Relaxed point defects in Al2Te3 (Cc)

Each is one defect in a periodic cell, named by the atoms that it adds and removes. Nearby atoms may have rearranged, and its site needn't be the most stable one. Unless it was free, the lattice is the bulk crystal's, which may come from another functional.

One Te vacancy (Al20Te29, charge +2), relaxed in r2SCAN:
49
Lattice="-9.6471 0 6.8912 -8.6575 -6.4348 -6.9217 8.6575 -6.4348 6.9217" pbc="T T T"
Te -8.642 -5.335 -4.13
Al -9.775 -7.652 -3.451
Te -12.968 -5.258 -1.223
Te -6.005 -5.324 -1.06
Te -6.017 -9.536 -0.841
Te -9.422 -7.537 -0.787
Te -2.159 -7.423 -0.768
Te -2.342 -3.14 -0.765
Al -3.455 -9.615 -0.111
Al -3.669 -5.334 -0.026
Al -7.086 -3.255 -0.05
Al -0.052 -11.786 0.067
Al -10.758 -5.429 0.147
Te -3.823 -9.552 2.495
Te -7.346 -7.452 2.505
Te -14.519 -7.447 2.483
Te -3.471 -1.065 2.481
Te -3.4 -5.369 2.626
Te -7.195 -3.23 2.632
Te -10.851 -9.748 2.675
Te 0.154 -3.4 2.652
Te -10.651 -5.503 2.756
Al -4.97 -7.359 3.405
Al -4.638 -3.148 3.431
Al 2.673 -3.125 3.438
Al -8.298 -9.623 3.467
Al -12.161 -7.57 3.484
Al -11.867 -3.274 3.477
Al 3.335 -7.442 3.619
Al -2.137 -10.73 4.061
Te -8.351 -5.352 5.947
Te 6.288 -5.311 5.937
Te -4.468 -7.378 6.023
Te -1.026 -5.389 5.974
Te 2.809 -7.415 6.149
Te -4.661 -3.081 6.104
Te -8.199 -0.971 6.125
Te -8.251 -9.636 6.173
Te -1.044 -9.59 6.226
Al -5.646 -9.611 6.767
Al -5.961 -5.297 6.784
Al 1.336 -5.265 6.91
Al -2.103 -3.258 6.923
Al -9.41 -3.214 6.88
Te -2.255 -7.564 9.402
Te -5.582 -5.245 9.442
Te -5.791 -9.774 9.49
Te 1.594 -5.412 9.576
Al 0.118 -7.487 10.367

One Te vacancy (Al20Te29, charge -2), relaxed in r2SCAN:
49
Lattice="-9.6471 0 6.8912 -8.6575 -6.4348 -6.9217 8.6575 -6.4348 6.9217" pbc="T T T"
Te -8.357 -5.51 -4.38
Al -9.765 -7.571 -3.507
Te -6.071 -5.319 -0.952
Te -9.434 -7.223 -0.919
Te -6.052 -9.684 -0.787
Te -12.708 -5.01 -0.768
Al -10.074 -4.417 -0.786
Te -2.363 -3.108 -0.783
Te -2.269 -7.417 -0.747
Al -3.494 -9.629 0.03
Al -3.72 -5.288 -0.005
Al -7.707 -3.556 0.14
Te -14.509 -7.606 2.513
Te -7.22 -7.545 2.473
Te -3.501 -1.142 2.491
Te -0.032 -7.755 2.609
Te -3.399 -5.43 2.648
Te 0.154 -3.363 2.643
Te -3.619 -9.776 2.652
Te -10.838 -9.671 2.66
Te -10.673 -5.493 2.726
Te -7.163 -3.341 2.786
Al -8.271 -9.664 3.444
Al -4.844 -7.55 3.407
Al -11.895 -3.352 3.432
Al 2.333 -7.655 3.534
Al -12.128 -7.457 3.489
Al 2.699 -3.282 3.479
Al -4.608 -3.21 3.504
Al -1.079 -9.908 3.701
Te 6.281 -5.278 5.931
Te -8.335 -5.381 6.016
Te -1.118 -5.142 5.983
Te -8.213 -1.019 6.035
Te -8.201 -9.654 6.107
Te -4.523 -7.34 6.062
Te 2.387 -7.704 6.207
Te -4.676 -3.048 6.176
Al -9.648 -11.786 6.842
Al -5.601 -9.6 6.931
Al 1.253 -5.418 6.908
Al -9.445 -3.241 6.876
Al -2.076 -2.938 6.927
Al -5.97 -5.286 6.956
Te -2.165 -7.694 9.259
Te -5.841 -9.731 9.58
Te -5.784 -5.549 9.627
Te 1.59 -5.472 9.561
Al 0.152 -7.595 10.317

One Te vacancy (Al20Te29, charge +1, atomic moments summing to 0.4 μB), relaxed in r2SCAN:
49
Lattice="-9.6471 0 6.8912 -8.6575 -6.4348 -6.9217 8.6575 -6.4348 6.9217" pbc="T T T"
Te -8.592 -5.309 -4.198
Al -9.655 -7.638 -3.467
Te -13.099 -5.281 -1.092
Te -6.089 -5.309 -1.008
Te -6.083 -9.558 -0.881
Te -9.435 -7.547 -0.791
Te -2.228 -7.452 -0.766
Te -2.377 -3.2 -0.811
Al -3.564 -9.622 -0.105
Al -7.142 -3.155 -0.115
Al -0.048 -11.801 0.047
Al -3.747 -5.36 -0.025
Al -10.797 -5.436 0.115
Te -3.85 -9.571 2.5
Te -14.561 -7.365 2.511
Te -7.309 -7.44 2.498
Te -3.371 -0.942 2.504
Te -3.44 -5.3 2.621
Te 0.171 -3.423 2.635
Te -7.233 -3.175 2.606
Te -10.837 -9.745 2.669
Te -10.618 -5.565 2.733
Al -4.946 -7.353 3.425
Al -11.982 -3.448 3.417
Al 2.714 -3.127 3.384
Al -4.671 -3.04 3.41
Al -8.302 -9.574 3.494
Al -12.194 -7.587 3.461
Al -2.318 -11.095 3.977
Al 4.702 -7.265 4.028
Te -8.356 -5.362 5.93
Te 6.24 -5.32 5.933
Te -4.505 -7.396 6.036
Te -1.054 -5.417 5.986
Te -1.102 -9.668 6.084
Te 2.799 -7.395 6.133
Te -4.673 -3.061 6.072
Te -8.248 -0.996 6.089
Te -8.299 -9.611 6.194
Al -5.965 -5.292 6.797
Al -5.689 -9.611 6.907
Al 1.339 -5.343 6.881
Al -9.442 -3.25 6.864
Al -2.117 -3.275 6.902
Te -2.359 -7.658 9.411
Te -5.574 -5.168 9.388
Te -5.832 -9.584 9.572
Te 1.54 -5.376 9.58
Al 0.078 -7.447 10.349

One Te vacancy (Al20Te29, charge -1, atomic moments summing to 0.4 μB), loosely relaxed in r2SCAN:
49
Lattice="-9.6471 0 6.8912 -8.6575 -6.4348 -6.9217 8.6575 -6.4348 6.9217" pbc="T T T"
Te -8.377 -5.504 -4.269
Al -9.784 -7.597 -3.474
Te -6.107 -5.332 -0.973
Te -9.438 -7.325 -0.865
Te -12.755 -5.009 -0.925
Te -6.015 -9.667 -0.793
Te -2.256 -7.357 -0.837
Te -2.357 -3.094 -0.823
Al -10.193 -4.677 -0.289
Al -0.006 -11.763 0.021
Al -3.445 -9.591 -0.004
Al -3.734 -5.266 -0.046
Al -7.666 -3.518 0.087
Te -14.514 -7.583 2.462
Te -7.222 -7.548 2.478
Te -3.496 -1.139 2.48
Te -3.604 -9.746 2.633
Te -10.629 -5.415 2.589
Te -3.397 -5.427 2.604
Te -10.845 -9.693 2.667
Te -0.065 -7.782 2.748
Te 0.161 -3.362 2.654
Te -7.182 -3.329 2.754
Al -4.844 -7.531 3.404
Al -12.115 -7.449 3.378
Al -11.883 -3.273 3.391
Al -8.273 -9.664 3.457
Al 2.364 -7.656 3.538
Al 2.717 -3.267 3.468
Al -4.614 -3.216 3.465
Al -1.118 -9.93 3.809
Te -8.356 -5.373 6.012
Te 6.298 -5.276 5.958
Te -1.087 -5.197 5.964
Te -8.218 -9.633 6.134
Te -4.522 -7.332 6.057
Te -4.684 -3.07 6.144
Te -8.232 -0.997 6.054
Te 2.427 -7.701 6.217
Al -5.616 -9.592 6.902
Al 1.282 -5.398 6.912
Al -5.986 -5.289 6.937
Al -9.445 -3.228 6.883
Al -2.099 -3.037 6.928
Te -2.132 -7.658 9.187
Te -5.819 -9.745 9.556
Te -5.78 -5.548 9.611
Te 1.609 -5.456 9.568
Al 0.157 -7.567 10.322

One Al vacancy (Al19Te30, charge -3), relaxed in r2SCAN:
49
Lattice="-9.6471 0 6.8912 -8.6575 -6.4348 -6.9217 8.6575 -6.4348 6.9217" pbc="T T T"
Te -8.433 -5.454 -4.379
Al -9.76 -7.45 -3.495
Te -6.026 -5.276 -1.014
Te -13.365 -5.308 -0.924
Te -6.152 -9.504 -0.772
Te -9.587 -7.453 -0.805
Te -2.274 -7.455 -0.754
Te -2.319 -3.147 -0.789
Al -3.538 -9.75 -0.059
Al -10.999 -5.341 -0.006
Al -3.666 -5.312 -0.038
Al -7.121 -3.183 -0.018
Te -14.495 -7.569 2.5
Te -7.156 -7.556 2.465
Te -3.501 -1.123 2.501
Te 0.14 -7.566 2.608
Te -3.373 -5.411 2.63
Te -7.151 -3.293 2.65
Te 0.167 -3.267 2.636
Te -10.784 -9.734 2.72
Te -3.499 -9.677 2.66
Te -10.715 -5.462 2.658
Al -0.908 -9.784 3.441
Al -4.8 -7.522 3.442
Al -11.941 -3.222 3.442
Al -12.144 -7.576 3.491
Al 2.531 -7.53 3.481
Al -4.603 -3.205 3.468
Al 2.698 -3.239 3.497
Al -8.201 -9.631 3.584
Te 6.218 -5.275 5.946
Te -8.401 -5.432 6.013
Te -1.06 -5.326 5.984
Te -8.36 -9.727 6.144
Te -1.035 -9.591 6.132
Te -4.513 -7.406 6.094
Te 2.818 -7.407 6.145
Te -4.699 -3.155 6.145
Te -8.27 -0.975 6.094
Al -5.877 -9.59 6.812
Al -9.333 -3.176 6.82
Al -6.023 -5.361 6.913
Al 1.321 -5.318 6.929
Al -2.135 -3.217 6.975
Te -2.144 -7.603 9.368
Te -5.824 -9.694 9.523
Te -5.652 -5.434 9.572
Te 1.602 -5.447 9.566
Al 0.185 -7.565 10.469

One Al vacancy (Al19Te30, charge -2, atomic moments summing to 0.5 μB), relaxed in r2SCAN:
49
Lattice="-9.6471 0 6.8912 -8.6575 -6.4348 -6.9217 8.6575 -6.4348 6.9217" pbc="T T T"
Te -8.716 -5.424 -4.661
Al -9.852 -7.481 -3.52
Te -6.028 -5.31 -1.038
Te -13.342 -5.308 -0.927
Te -6.023 -9.597 -0.784
Te -9.553 -7.452 -0.846
Te -2.246 -7.462 -0.781
Te -2.306 -3.179 -0.802
Te -2.123 -11.723 -0.532
Al -3.668 -5.334 -0.055
Al -10.979 -5.355 -0.006
Al -7.087 -3.222 -0.003
Al -3.471 -9.698 0.072
Te -7.173 -7.534 2.415
Te -14.527 -7.545 2.481
Te -3.6 -1.143 2.523
Te 0.105 -7.552 2.586
Te -3.385 -5.402 2.617
Te 0.143 -3.254 2.633
Te -10.79 -9.722 2.71
Te -3.566 -9.642 2.743
Te -10.711 -5.461 2.659
Te -7.197 -3.319 2.655
Al -0.965 -9.73 3.448
Al -11.956 -3.225 3.425
Al -12.164 -7.562 3.455
Al 2.492 -7.554 3.473
Al -4.852 -7.458 3.456
Al -4.657 -3.238 3.486
Al 2.679 -3.219 3.469
Al -8.194 -9.606 3.554
Te -8.35 -5.446 6.043
Te -1.024 -5.312 5.952
Te -8.291 -9.659 6.114
Te -0.988 -9.623 6.123
Te -4.468 -7.379 6.095
Te 2.819 -7.433 6.13
Te -8.245 -0.999 6.065
Te -4.687 -3.147 6.165
Al -5.82 -9.573 6.811
Al -9.319 -3.192 6.812
Al -5.973 -5.354 6.94
Al 1.336 -5.35 6.938
Al -2.117 -3.222 6.953
Te -2.183 -7.585 9.361
Te -5.846 -9.707 9.517
Te -5.692 -5.436 9.612
Te 1.59 -5.448 9.57
Al 0.156 -7.564 10.44

One interstitial Te atom (Al20Te31, charge -2), loosely relaxed in r2SCAN:
51
Lattice="-9.6471 0 6.8912 -8.6575 -6.4348 -6.9217 8.6575 -6.4348 6.9217" pbc="T T T"
Te -8.527 -5.497 -4.65
Al -9.882 -7.445 -3.451
Te -5.916 -5.284 -0.891
Te -13.312 -5.205 -0.861
Te -9.73 -7.219 -0.825
Te -2.287 -3.018 -0.802
Te -6.275 -9.432 -0.736
Te -2.252 -7.419 -0.677
Te -2.808 -11.546 -0.643
Al -7.045 -3.139 -0.072
Al -3.552 -5.217 0.049
Al -3.755 -9.4 0.182
Al -11.088 -4.689 0.319
Te 0.196 -7.442 2.298
Te -7.256 -7.486 2.464
Te -3.59 -1.118 2.475
Te -6.811 -11.763 2.641
Te -10.824 -9.763 2.588
Te -14.533 -7.583 2.645
Te -7.246 -3.218 2.621
Te -3.389 -5.376 2.727
Te 0.08 -3.246 2.675
Te -3.557 -9.571 2.797
Te -10.785 -5.681 2.826
Al -0.867 -9.643 3.078
Al -8.262 -9.659 3.408
Al 2.473 -7.505 3.437
Al -4.921 -7.413 3.489
Al -12.094 -3.483 3.455
Al -4.69 -3.192 3.467
Al 2.614 -3.241 3.546
Al -12.174 -7.72 3.563
Te -0.736 -9.675 5.671
Te -8.383 -5.259 5.934
Te -8.475 -9.645 6.038
Te -4.726 -7.376 6.122
Te 2.791 -7.343 6.082
Te -1.092 -5.35 6.085
Te -4.662 -3.123 6.137
Al -9.826 -12.004 6.355
Te -7.745 -1.025 6.373
Al -6.049 -5.253 6.94
Al -9.321 -3.077 6.884
Al -2.07 -3.087 6.852
Al -5.943 -9.624 6.954
Al 1.302 -5.3 6.963
Te -2.245 -8.757 8.471
Te -6.066 -9.8 9.635
Te -5.694 -5.403 9.595
Al 0.493 -7.397 10.645
Te -1.888 -6.622 10.939

One interstitial Te atom (Al20Te31, charge -1, atomic moments summing to 0.5 μB), loosely relaxed in r2SCAN:
51
Lattice="-9.6471 0 6.8912 -8.6575 -6.4348 -6.9217 8.6575 -6.4348 6.9217" pbc="T T T"
Te -8.352 -5.494 -4.387
Al -9.842 -7.515 -3.525
Te -13.387 -5.266 -1.002
Te -5.963 -5.273 -0.973
Te -9.576 -7.427 -0.863
Te -2.265 -3.054 -0.86
Te -6.224 -9.452 -0.794
Te -2.208 -7.377 -0.821
Te -2.757 -11.645 -0.112
Al -11.023 -5.341 -0.056
Al -3.592 -5.232 -0.034
Al -7.109 -3.211 0.018
Al -3.707 -9.332 0.084
Te 0.101 -7.551 2.446
Te -14.56 -7.509 2.522
Te -7.249 -7.467 2.518
Te -10.841 -9.633 2.614
Te -10.744 -5.436 2.597
Te -3.362 -5.386 2.646
Te 0.098 -3.296 2.634
Te -3.597 -1.113 2.554
Te -3.623 -9.559 2.722
Te -7.187 -3.241 2.68
Al -0.97 -9.735 3.267
Al -11.896 -3.15 3.33
Al -8.274 -9.635 3.435
Al -12.178 -7.492 3.41
Al 2.445 -7.513 3.45
Al -4.893 -7.392 3.502
Al -4.653 -3.24 3.484
Al 2.63 -3.184 3.481
Te -0.959 -9.71 5.936
Te -1.047 -5.331 5.918
Te -8.369 -5.387 5.973
Te -8.429 -9.664 6.087
Te -4.602 -7.399 6.143
Te 2.745 -7.416 6.098
Te -4.668 -3.177 6.158
Te -7.847 -1.144 6.164
Al -9.678 -12.015 6.669
Al -9.335 -3.182 6.846
Al -5.868 -9.619 6.891
Al 1.307 -5.313 6.908
Al -2.114 -3.213 6.876
Al -6.026 -5.322 6.963
Te -1.928 -8.002 8.681
Te 1.605 -5.41 9.536
Te -5.84 -9.67 9.564
Te -5.737 -5.394 9.622
Al 0.065 -7.451 10.451
Te -2.257 -6.326 11.292

One interstitial Al atom (Al21Te30, charge +3), relaxed in r2SCAN:
51
Lattice="-9.6471 0 6.8912 -8.6575 -6.4348 -6.9217 8.6575 -6.4348 6.9217" pbc="T T T"
Te -8.379 -5.443 -4.243
Al -9.844 -7.546 -3.454
Te -6.038 -5.357 -0.97
Te -13.379 -5.341 -0.99
Te -6.052 -9.558 -0.774
Te -9.528 -7.463 -0.791
Te -2.18 -7.414 -0.796
Te -2.35 -3.119 -0.734
Al -3.526 -9.524 0.026
Al -11.013 -5.36 -0.039
Al -3.692 -5.325 0.014
Al -7.127 -3.256 -0.007
Te -14.517 -7.513 2.398
Te -7.214 -7.539 2.485
Te 0.126 -7.531 2.486
Te -3.549 -1.096 2.511
Te -10.771 -9.627 2.625
Te -10.682 -5.398 2.635
Te -3.52 -9.745 2.666
Te -3.365 -5.437 2.654
Te -7.221 -3.319 2.665
Te 0.139 -3.302 2.694
Al -4.832 -7.533 3.413
Al -4.631 -3.229 3.417
Al -8.136 -9.683 3.503
Al -0.957 -9.641 3.457
Al 2.439 -7.644 3.531
Al -12.232 -7.409 3.482
Al -12.006 -3.268 3.522
Al 2.661 -3.089 3.505
Te -8.369 -5.38 5.981
Te -1.055 -5.416 5.966
Te -1.028 -9.606 6.132
Te -8.36 -9.549 6.142
Te -4.506 -7.465 6.075
Te 2.793 -7.465 6.143
Te -4.699 -3.119 6.094
Te -8.157 -1.033 6.102
Te 6.249 -5.397 6.177
Al -5.946 -5.353 6.737
Al -2.133 -3.262 6.766
Al -9.511 -11.789 6.93
Al -5.768 -9.658 6.9
Al 1.323 -5.36 6.886
Al -9.423 -3.243 6.917
Te -2.158 -7.535 9.356
Te -5.822 -5.418 9.509
Te 1.706 -5.436 9.542
Te -5.847 -9.747 9.576
Al 0.304 -7.502 10.385
Al -3.303 -5.421 10.451

One interstitial Al atom (Al21Te30, charge +2, atomic moments summing to 0.4 μB), relaxed in r2SCAN:
51
Lattice="-9.6471 0 6.8912 -8.6575 -6.4348 -6.9217 8.6575 -6.4348 6.9217" pbc="T T T"
Te -8.367 -5.432 -4.261
Al -9.83 -7.534 -3.476
Te -13.388 -5.339 -0.984
Te -6.028 -5.347 -0.99
Te -6.071 -9.553 -0.763
Te -9.525 -7.432 -0.824
Te -2.201 -7.415 -0.813
Te -2.342 -3.144 -0.768
Al -3.538 -9.524 0.039
Al -11.018 -5.35 -0.038
Al -3.688 -5.329 0.009
Al -7.127 -3.259 -0.009
Te -14.547 -7.514 2.415
Te -7.193 -7.528 2.495
Te 0.147 -7.517 2.487
Te -3.547 -1.105 2.512
Te -10.794 -9.499 2.588
Te -10.669 -5.432 2.626
Te -3.525 -9.713 2.683
Te -3.352 -5.424 2.653
Te -7.201 -3.334 2.661
Te 0.15 -3.306 2.693
Al -0.944 -9.637 3.44
Al -4.821 -7.508 3.44
Al -12.233 -7.395 3.444
Al -4.626 -3.23 3.436
Al -8.202 -9.657 3.471
Al 2.478 -7.595 3.51
Al -11.998 -3.337 3.479
Al 2.695 -3.133 3.507
Te -8.336 -5.375 6.006
Te -1.08 -5.381 5.987
Te -8.381 -9.565 6.117
Te -1.019 -9.61 6.108
Te -4.526 -7.459 6.101
Te 2.77 -7.456 6.14
Te -4.701 -3.11 6.112
Te -8.222 -1.016 6.058
Te 6.162 -5.413 6.293
Al -5.928 -5.338 6.829
Al -2.133 -3.206 6.788
Al -9.584 -11.784 6.914
Al -5.792 -9.661 6.905
Al 1.306 -5.352 6.896
Al -9.422 -3.245 6.917
Te -2.175 -7.729 9.26
Te -5.866 -9.75 9.578
Te -5.691 -5.42 9.575
Te 1.633 -5.443 9.551
Al 0.225 -7.545 10.341
Al -3.017 -5.485 10.526

Te in place of one Al atom (Al19Te31, charge +3), loosely relaxed in r2SCAN:
50
Lattice="-9.6471 0 6.8912 -8.6575 -6.4348 -6.9217 8.6575 -6.4348 6.9217" pbc="T T T"
Te -8.243 -5.557 -4.323
Al -9.845 -7.539 -3.412
Te -13.327 -5.311 -0.978
Te -6.172 -5.285 -0.971
Te -6.061 -9.552 -0.815
Te -2.324 -7.405 -0.803
Te -9.526 -7.34 -0.768
Te -2.417 -3.105 -0.801
Al -3.517 -9.619 -0.024
Al -3.792 -5.3 -0.036
Al -11.042 -5.333 0.133
Al -7.153 -3.188 0.115
Al 0.087 -3.202 0.108
Te 0.455 -7.138 1.82
Te -7.065 -7.692 2.388
Te -14.517 -7.536 2.4
Te -3.515 -1.056 2.476
Te -3.293 -5.388 2.603
Te -10.811 -9.785 2.664
Te -3.768 -9.692 2.671
Te 0.147 -3.28 2.741
Te -10.636 -5.58 2.76
Te -7.064 -3.425 2.779
Al 2.615 -7.383 3.295
Al -8.258 -9.755 3.427
Al -12.186 -7.618 3.445
Al -11.979 -3.42 3.449
Te -0.988 -9.754 3.481
Al -4.777 -7.364 3.512
Al -4.498 -3.185 3.491
Al 2.75 -3.209 3.46
Te -1.096 -5.266 5.921
Te 2.639 -7.438 5.987
Te -8.262 -1.083 6.043
Te -8.35 -9.639 6.055
Te -4.564 -7.411 6.133
Te 6.223 -5.352 6.057
Te -4.696 -3.055 6.14
Te -8.395 -5.543 6.441
Te -1.214 -9.309 6.664
Al -9.671 -11.806 6.808
Al 1.282 -5.319 6.835
Al -5.804 -9.665 6.891
Al -2.122 -3.147 6.934
Al -5.817 -5.273 7.032
Te -2.024 -7.88 9.107
Te 1.636 -5.517 9.494
Te -5.868 -9.712 9.555
Te -5.439 -5.347 9.638
Al 0.314 -7.642 10.32

Te in place of one Al atom (Al19Te31, charge +1), loosely relaxed in r2SCAN:
50
Lattice="-9.6471 0 6.8912 -8.6575 -6.4348 -6.9217 8.6575 -6.4348 6.9217" pbc="T T T"
Te -7.922 -5.719 -4.302
Al -9.712 -7.544 -3.458
Te -13.339 -5.311 -0.952
Te -6.115 -5.287 -0.952
Te -6.069 -9.545 -0.832
Te -9.523 -7.378 -0.786
Te -2.296 -7.429 -0.79
Te -2.38 -3.122 -0.799
Al 0.042 -11.831 0.041
Al -3.555 -9.619 0.047
Al -10.996 -5.299 0.047
Al -3.732 -5.309 -0.029
Al -7.114 -3.169 0.073
Te 0.284 -7.402 2.329
Te -14.49 -7.622 2.39
Te -7.384 -7.468 2.506
Te -3.416 -1.053 2.486
Te -3.375 -5.439 2.613
Te -10.865 -9.802 2.683
Te -3.924 -9.669 2.654
Te -10.699 -5.52 2.696
Te 0.146 -3.357 2.687
Te -7.052 -3.292 2.724
Te -0.866 -9.765 3.381
Al -8.31 -9.655 3.447
Al -5.002 -7.412 3.396
Al -11.939 -3.33 3.446
Al 2.719 -3.265 3.441
Al -12.17 -7.609 3.453
Al 2.608 -7.483 3.452
Al -4.478 -3.169 3.465
Te -4.592 -7.399 6.041
Te -1.07 -5.286 5.952
Te -8.236 -1.067 6.025
Te -8.347 -9.63 6.111
Te 2.756 -7.404 6.112
Te -8.393 -5.436 6.128
Te 6.279 -5.319 6.14
Te -4.678 -3.107 6.117
Te -1.101 -9.349 6.448
Al -5.785 -9.624 6.882
Al -5.955 -5.305 6.938
Al 1.304 -5.296 6.885
Al -9.474 -3.245 6.913
Al -2.125 -3.166 6.939
Te -2.085 -7.776 9.161
Te 1.616 -5.421 9.542
Te -5.825 -9.715 9.56
Te -5.556 -5.416 9.585
Al 0.241 -7.566 10.308

Al in place of one Te atom (Al21Te29, charge +1), relaxed in r2SCAN:
50
Lattice="-9.6471 0 6.8912 -8.6575 -6.4348 -6.9217 8.6575 -6.4348 6.9217" pbc="T T T"
Te -8.384 -5.44 -4.245
Al -9.857 -7.521 -3.425
Te -13.32 -5.365 -0.97
Te -6.084 -5.343 -0.934
Te -6.048 -9.556 -0.774
Te -2.297 -7.459 -0.81
Te -9.563 -7.439 -0.786
Te -2.361 -3.193 -0.745
Al -10.924 -5.243 -0.103
Al -7.138 -3.16 -0.119
Al -3.508 -9.695 -0.002
Al -3.725 -5.361 0.017
Al -0.031 -11.937 0.072
Al 0.122 -3.323 0.156
Al 0.65 -7.777 1.653
Te -14.531 -7.461 2.478
Te -3.54 -1.132 2.482
Te -3.579 -9.764 2.65
Te -7.225 -7.456 2.584
Te -10.627 -5.402 2.594
Te -7.17 -3.239 2.585
Te -10.858 -9.665 2.714
Te -3.35 -5.475 2.662
Te 0.158 -3.306 2.798
Al -0.953 -9.477 3.065
Al 2.652 -7.415 3.247
Al -12.151 -7.45 3.4
Al -4.619 -3.247 3.427
Al -8.314 -9.561 3.495
Al -4.833 -7.553 3.459
Al -11.846 -3.229 3.467
Al 2.763 -3.17 3.48
Te -0.978 -9.495 5.87
Te 2.714 -7.371 5.97
Te 6.294 -5.362 5.982
Te -4.516 -7.485 6.127
Te -1.107 -5.326 6.061
Te -4.784 -3.178 6.099
Te -8.218 -1.167 6.11
Te -8.295 -9.661 6.327
Te -8.514 -5.73 6.502
Al 1.292 -5.305 6.94
Al -2.196 -3.188 6.949
Al -5.664 -9.714 7.01
Al -5.927 -5.41 7.004
Te -2.18 -7.549 9.374
Te 1.595 -5.369 9.64
Te -5.464 -5.305 9.603
Te -5.742 -9.742 9.657
Al 0.167 -7.523 10.357

Al in place of one Te atom (Al21Te29, charge +3), loosely relaxed in r2SCAN:
50
Lattice="-9.6471 0 6.8912 -8.6575 -6.4348 -6.9217 8.6575 -6.4348 6.9217" pbc="T T T"
Te -8.275 -5.467 -4.267
Al -9.87 -7.51 -3.421
Te -13.361 -5.331 -1.008
Te -6 -5.38 -0.914
Te -9.545 -7.407 -0.781
Te -5.999 -9.582 -0.708
Te -2.369 -3.146 -0.733
Te -2.174 -7.478 -0.65
Al -10.988 -5.281 -0.071
Al -0.053 -11.944 0.04
Al -3.456 -9.78 0.047
Al -7.085 -3.253 0.006
Al -3.673 -5.295 0.116
Al 0.136 -3.236 0.124
Al 0.288 -7.627 0.89
Te -7.181 -7.48 2.549
Te -3.556 -1.072 2.496
Te -10.681 -5.34 2.614
Te -10.848 -9.738 2.697
Te -3.403 -9.666 2.709
Te -14.429 -7.501 2.655
Te -3.313 -5.41 2.74
Te -7.155 -3.284 2.686
Te 0.159 -3.282 2.779
Al 2.339 -7.558 3.292
Al -0.853 -9.67 3.358
Al -8.282 -9.613 3.388
Al -12.003 -7.493 3.435
Al -4.806 -7.493 3.487
Al -11.953 -3.165 3.474
Al -4.603 -3.182 3.497
Al 2.742 -3.199 3.548
Te 2.624 -7.434 5.938
Te 6.277 -5.415 5.946
Te -0.948 -9.494 6.028
Te -1.082 -5.311 6.032
Te -4.472 -7.462 6.14
Te -8.165 -1.113 6.118
Te -8.312 -9.694 6.178
Te -8.428 -5.549 6.181
Te -4.756 -3.113 6.174
Al -5.89 -5.381 6.939
Al -2.16 -3.176 6.94
Al -5.692 -9.666 6.961
Al 1.29 -5.319 6.964
Te -2.193 -7.528 9.376
Te -5.902 -9.745 9.596
Te -5.774 -5.475 9.578
Te 1.651 -5.418 9.625
Al 0.168 -7.54 10.364

Al in place of one Te atom (Al21Te29, charge +5), relaxed in r2SCAN:
50
Lattice="-9.6471 0 6.8912 -8.6575 -6.4348 -6.9217 8.6575 -6.4348 6.9217" pbc="T T T"
Al -9.793 -7.725 -3.355
Te -6.044 -9.557 -0.776
Te -9.486 -7.454 -0.777
Te -2.056 -7.425 -0.819
Te -5.973 -5.615 -0.803
Te -13.396 -5.53 -0.793
Te -2.297 -3.12 -0.73
Al -7.037 -3.312 -0.099
Al -3.507 -9.463 -0.032
Al -3.516 -5.365 0.031
Al -10.956 -5.34 -0.015
Al -1.893 -11.886 2.235
Te 0.262 -7.637 2.326
Te -7.162 -7.311 2.514
Te -3.512 -1.249 2.534
Te -10.829 -9.538 2.626
Te -10.591 -5.201 2.631
Te -7.127 -3.373 2.61
Te 0.271 -3.289 2.62
Te -3.521 -9.586 2.674
Te -3.236 -5.423 2.715
Te -14.6 -7.169 2.767
Al -8.22 -9.56 3.301
Al -12.061 -7.289 3.422
Al -0.94 -9.538 3.506
Al 2.579 -7.457 3.456
Al 2.786 -3.106 3.482
Al -11.873 -3.011 3.508
Al -4.834 -7.365 3.591
Al -4.66 -3.365 3.585
Te -8.49 -9.842 5.912
Te -8.263 -5.524 5.977
Te -1.019 -5.409 5.992
Te -0.964 -9.599 6.128
Te 2.831 -7.517 6.091
Te -4.53 -7.587 6.199
Te -4.68 -3.185 6.209
Te -8.035 -1.102 6.167
Te 6.139 -5.453 6.552
Al -9.353 -3.327 6.795
Al -5.904 -9.789 6.877
Al 1.382 -5.406 6.87
Al -2.092 -3.266 6.891
Al -5.898 -5.423 6.977
Te 1.812 -5.32 9.497
Te -5.752 -9.624 9.588
Te -5.601 -5.335 9.624
Te -1.954 -7.081 9.908
Al 0.582 -7.518 10.393
Al -1.167 -5.77 12.319

Al in place of one Te atom (Al21Te29, charge -1), relaxed in r2SCAN:
50
Lattice="-9.6471 0 6.8912 -8.6575 -6.4348 -6.9217 8.6575 -6.4348 6.9217" pbc="T T T"
Te -8.45 -5.268 -4.165
Al -9.785 -7.44 -3.452
Te -13.491 -5.432 -0.873
Te -6.036 -5.272 -0.948
Te -2.32 -3.124 -0.887
Te -6.053 -9.548 -0.804
Te -2.241 -7.459 -0.788
Te -9.592 -7.405 -0.799
Al -3.67 -5.31 -0.063
Al -11.07 -5.245 0.013
Al -0.065 -11.698 0.108
Al -3.513 -9.617 0.064
Al -7.17 -3.159 0.061
Te -14.544 -7.576 2.469
Te -7.254 -7.546 2.469
Te 0.185 -7.507 2.457
Te -3.469 -1.126 2.452
Te -3.341 -5.448 2.606
Te 0.142 -3.223 2.644
Te -10.825 -9.831 2.668
Te -3.53 -9.673 2.708
Te -10.726 -5.622 2.668
Te -7.018 -3.315 2.75
Al -11.883 -3.365 3.327
Al -4.87 -7.515 3.376
Al -8.271 -9.682 3.453
Al -12.197 -7.644 3.46
Al 2.504 -7.513 3.486
Al 2.698 -3.251 3.452
Al -4.495 -3.218 3.49
Al -1.037 -9.37 3.829
Te -0.978 -5.348 5.907
Te -4.588 -7.466 6.038
Te -8.341 -5.316 5.962
Te 6.245 -5.292 6.032
Te -8.327 -0.945 6.008
Te -8.384 -9.551 6.115
Te 2.878 -7.422 6.123
Te -4.61 -3.179 6.15
Al -0.994 -9.636 6.461
Al -5.824 -9.684 6.881
Al 1.395 -5.357 6.868
Al -5.97 -5.347 6.905
Al -9.433 -3.19 6.87
Al -2.054 -3.24 6.918
Te -1.943 -7.954 8.844
Te 1.655 -5.447 9.538
Te -5.808 -9.695 9.552
Te -5.653 -5.446 9.556
Al 0.253 -7.595 10.256
